Relaxed surfaces of CuAl2 (I4/mcm)

Miller indices refer to the conventional cell with roughly a = 6.0 Å, c = 4.8 Å. A slab's termination, or an adsorbate's site, needn't be the most stable one. Unless it was free, the lattice is the bulk crystal's, which may come from another functional.

A (110) slab (16 Al and 8 Cu atoms), relaxed in r2SCAN with the first 9 atoms held:
24
Lattice="4.8046 0 0 2.4023 4.2406 0 0 0 29.7507" pbc="T T F"
Al 4.805 2.12 12.662
Cu 1.201 0 13.431
Cu 3.603 0 13.431
Al 2.402 2.12 14.2
Al 4.805 0.769 15.551
Al 4.805 3.472 15.551
Al 2.402 2.12 16.903
Cu 1.201 0 17.671
Cu 3.603 0 17.671
Al 4.805 0.754 7.077
Al 4.805 3.487 7.077
Al 2.402 2.12 8.372
Cu 1.201 0 9.224
Cu 3.603 0 9.224
Al 4.805 2.12 9.939
Al 2.402 0.781 11.329
Al 2.402 3.46 11.329
Al 4.805 2.12 18.425
Al 2.402 0.751 19.777
Al 2.402 3.489 19.777
Al 4.805 2.12 21.162
Cu 1.201 0 21.888
Cu 3.603 0 21.888
Al 2.402 2.12 22.388

A (211) slab (20 Al and 10 Cu atoms), relaxed in r2SCAN:
30
Lattice="4.8737 0 0 1.3214 7.5699 0 0 0 24.6782" pbc="T T F"
Cu 2.11 6.719 7.19
Al 4.658 3.311 7.582
Al 1.872 1.275 7.748
Al 4.501 6.235 7.695
Al 2.163 4.449 7.962
Cu 4.329 0.883 8.174
Cu 3.131 2.592 9.427
Al 1.998 6.723 9.672
Al 4.37 4.781 10.005
Al 0.683 2.182 10.12
Al 3.061 0.246 10.357
Cu 1.945 4.351 10.565
Cu 5.619 6.056 11.778
Al 3.162 2.591 11.982
Al 0.652 0.647 12.288
Al 3.175 5.635 12.391
Al 0.665 3.691 12.696
Cu 3.082 0.226 12.9
Cu 1.882 1.931 14.113
Al 5.64 6.036 14.321
Al 3.144 4.1 14.558
Al 4.33 1.501 14.673
Al 3.151 7.129 15.006
Cu 0.696 3.69 15.251
Cu 4.371 5.399 16.504
Al 1.664 1.833 16.717
Al 1.955 5.007 16.931
Al 4.199 0.047 16.984
Al 4.042 2.971 17.096
Cu 3.038 7.133 17.488

A (101) slab (16 Al and 8 Cu atoms), relaxed in r2SCAN:
24
Lattice="4.8737 0 0 1.1841 4.7277 0 0 0 27.9436" pbc="T T F"
Al 2.148 3.891 7.169
Cu 1.818 1.491 7.419
Al 4.26 2.107 7.805
Al 4.225 4.576 8.951
Cu 0.591 0.495 9.321
Al 1.813 2.686 9.669
Al 4.181 2.081 10.836
Cu 5.44 4.284 11.185
Al 1.833 0.24 11.513
Al 1.843 2.665 12.687
Cu 4.282 3.346 13.05
Al 4.354 0.816 13.378
Al 1.841 0.215 14.565
Cu 3.097 2.413 14.893
Al 5.536 3.094 15.257
Al 4.362 0.791 16.431
Cu 1.939 1.475 16.759
Al 3.198 3.678 17.107
Al 5.567 3.073 18.275
Cu 0.731 0.536 18.623
Al 3.155 1.183 18.993
Al 3.119 3.652 20.138
Cu 5.561 4.268 20.524
Al 5.231 1.868 20.774

A (321) slab (28 Al and 14 Cu atoms), relaxed in r2SCAN with the first 15 atoms held:
42
Lattice="4.8737 0 0 -1.0469 11.2786 0 0 0 24.9999" pbc="T T F"
Al 4.205 0.446 10.714
Cu 1.913 6.436 10.857
Al 3.166 8.662 10.93
Al -0.523 6.147 11.569
Cu 0.729 8.373 11.643
Al 4.359 3.085 11.785
Al 1.837 4.32 12.286
Cu -0.455 10.31 12.429
Al 1.845 1.257 12.502
Al 1.982 10.021 13.141
Cu 4.282 0.968 13.215
Al 1.99 6.959 13.357
Al -0.532 8.193 13.858
Cu 3.098 2.905 14
Al 4.35 5.131 14.074
Al 0.857 2.885 7.322
Al 3.223 4.104 7.549
Cu 0.872 9.956 7.841
Al 3.03 0.875 7.959
Cu 0.608 0.629 8.439
Al 3.271 9.6 8.388
Al 3.232 6.622 8.642
Al 0.754 7.873 9.075
Cu 4.277 2.551 9.332
Al 0.652 4.879 9.31
Al 1.825 2.315 10.045
Cu 3.105 4.497 10.107
Al 0.787 10.499 10.247
Al 0.663 2.622 14.663
Cu 1.92 4.863 14.754
Al -0.457 10.82 14.932
Al 2.981 0.796 15.378
Cu 0.734 6.783 15.625
Al 1.974 8.949 15.72
Al 3.204 6.489 16.187
Cu -0.495 8.728 16.357
Al 2.962 3.398 16.556
Al 0.488 4.566 16.777
Cu 3.155 10.698 17.14
Al 0.497 1.727 17.239
Al 0.707 10.533 17.552
Cu 2.922 1.358 17.805

A (321) slab (56 Al and 28 Cu atoms), relaxed in r2SCAN:
84
Lattice="4.8737 0 0 -2.0938 22.5572 0 0 0 25.9282" pbc="T T F"
Cu -1.303 21.552 7.195
Al 1.957 1.11 7.419
Cu 4.382 0.943 7.838
Al 1.123 21.189 7.788
Al 2.16 7.174 8.266
Al 1.258 18.31 8.327
Al -1.223 19.496 8.417
Al -0.331 8.361 8.491
Cu 3.142 2.942 8.583
Cu 2.229 14.135 8.819
Al 4.313 5.18 8.854
Al 3.331 16.325 8.935
Al 0.683 2.737 9.197
Cu 1.912 4.921 9.344
Al -0.251 13.773 9.356
Cu 0.91 16.061 9.425
Al -0.305 10.855 9.58
Al -1.369 22.109 9.605
Al 3.119 0.833 10.024
Al 2.087 12.077 10.06
Cu 0.717 6.808 10.284
Al 1.975 9.123 10.271
Cu -0.288 18.001 10.268
Al 0.955 20.267 10.357
Al 3.141 6.54 10.991
Cu -0.448 8.734 11.046
Cu -1.471 19.98 10.98
Al 3.14 3.465 11.077
Al 2.136 17.756 11.055
Al 2.126 14.691 11.241
Al 0.639 4.664 11.611
Al -0.371 15.913 11.683
Al 0.659 1.657 11.759
Cu 3.27 10.677 11.807
Cu 2.214 21.953 11.765
Al -0.377 12.887 11.93
Al -0.24 21.691 12.438
Cu 3.097 1.345 12.486
Al 0.818 10.393 12.499
Cu 2.062 12.584 12.608
Al 0.812 7.295 12.742
Al -0.249 18.573 12.746
Al 3.152 8.542 13.187
Al 2.119 19.822 13.182
Cu 1.902 3.253 13.321
Al 3.146 5.444 13.429
Cu 0.867 14.493 13.442
Al 2.111 16.703 13.491
Al 4.341 2.95 13.998
Cu 0.694 5.16 14.121
Al 3.305 14.18 14.17
Cu -0.344 16.441 14.163
Al 2.242 22.482 14.245
Al 3.325 11.174 14.317
Al 1.838 1.146 14.687
Cu -0.462 7.103 14.882
Al 0.823 9.297 14.937
Al 0.824 12.372 14.852
Cu -1.532 18.414 14.948
Al -0.266 20.638 14.873
Cu 3.247 9.03 15.644
Al 0.915 18.127 15.571
Al 1.989 6.715 15.657
Cu 2.158 20.394 15.66
Al 1.877 3.761 15.868
Al 0.845 15.004 15.904
Al 4.269 4.982 16.348
Al 3.239 16.286 16.323
Cu 0.96 22.334 16.503
Al 4.215 2.064 16.572
Cu 2.052 10.916 16.584
Al 3.281 13.1 16.732
Al -1.461 22.069 16.993
Cu 1.735 1.702 17.11
Al -0.349 10.657 17.074
Cu 0.822 12.896 17.345
Al -0.579 7.477 17.437
Al 3.094 18.898 17.511
Al 0.613 20.085 17.601
Al 1.804 8.663 17.662
Cu -0.418 14.894 18.09
Al 0.748 17.206 18.14
Al 2.007 14.727 18.509
Cu 3.173 16.843 18.733
